Relaxed structures: Pnma PtSi(011) on I4/mmm Bi2O2Te(112)

1 cell of PtSi(011) on 1 of Bi2O2Te(112), with [100] along [1-10]; the film is strained by +0.3% and +0.0% in the plane and −0.1% along its normal. The learned potential PET-MAD placed the film on the substrate, for up to three pairs of terminations. DFT then relaxed up to 6 Å on each side of the interface, with the rest of the substrate held and the rest of the film rigid, and the same atoms of each slab alone.

The slab of I4/mmm Bi2O2Te(112) alone (18 Bi, 18 O and 9 Te atoms), relaxed in r2SCAN+rVV10:
45
Lattice="5.6281 0 0 0 6.9438 0 0 0 34.56" pbc="T T F"
Bi 2.813 0.49 6.682
Te 5.622 2.127 6.938
O 1.483 5.734 7.116
O 4.141 5.734 7.116
Bi 2.811 4.105 7.813
Bi 5.626 6.269 8.645
Te 2.813 1.046 9.567
O 1.426 4.499 9.58
O 4.198 4.499 9.578
Bi -0.001 2.866 10.306
Bi 2.814 5.064 11.352
O 1.407 3.371 12.14
O 4.221 3.371 12.14
Te 0 6.842 12.14
Bi 2.814 1.677 12.929
Bi 0 3.924 13.925
O 1.407 2.23 14.713
O 4.221 2.23 14.713
Te 2.814 5.702 14.713
Bi 0 0.536 15.501
Bi 2.814 2.784 16.497
O 1.407 1.09 17.286
O 4.221 1.09 17.286
Te 0 4.562 17.286
Bi 2.814 6.34 18.074
Bi 0 1.643 19.07
Te 2.814 3.421 19.858
O 1.407 6.893 19.858
O 4.221 6.893 19.858
Bi 0 5.199 20.646
Bi 2.814 0.503 21.643
Te 0 2.281 22.431
O 1.407 5.753 22.431
O 4.221 5.753 22.431
Bi 2.815 4.099 23.198
Bi 0.001 6.273 24.292
Te 2.816 1.134 25.023
O 1.433 4.633 24.993
O 4.199 4.633 24.993
Bi 0.002 2.865 25.916
Bi 2.816 5.029 26.75
O 1.488 3.393 27.447
O 4.143 3.392 27.446
Te 0.001 0.038 27.641
Bi 2.815 1.711 27.92

The strained slab of Pnma PtSi(011) alone (16 Pt and 16 Si atoms), relaxed in r2SCAN+rVV10:
32
Lattice="5.6281 0 0 0 6.9438 0 0 0 24" pbc="T T F"
Si 0.158 0.223 6.448
Si 0.952 3.694 6.449
Pt 4.803 2.281 7.393
Pt 1.935 5.752 7.395
Pt 1.924 1.643 7.599
Pt 4.814 5.115 7.596
Si 3.767 0.227 8.267
Si 2.972 3.699 8.269
Si 0.209 1.911 9.471
Si 0.901 5.383 9.472
Pt 1.931 0.474 10.361
Pt 4.806 3.944 10.357
Pt 2.009 3.372 10.593
Pt 4.728 6.842 10.587
Si 3.769 1.948 11.443
Si 2.97 5.421 11.447
Si 0.971 0.232 12.526
Si 0.141 3.704 12.523
Pt 1.935 2.299 13.4
Pt 4.801 5.766 13.392
Pt 4.771 1.709 13.652
Pt 1.967 5.185 13.66
Si 2.996 0.293 14.522
Si 3.743 3.762 14.519
Si 0.937 1.99 15.676
Si 0.171 5.463 15.674
Pt 4.731 0.57 16.398
Pt 2 4.042 16.408
Pt 4.77 3.425 16.635
Pt 1.964 6.897 16.638
Si 2.935 2.026 17.441
Si 3.803 5.498 17.441
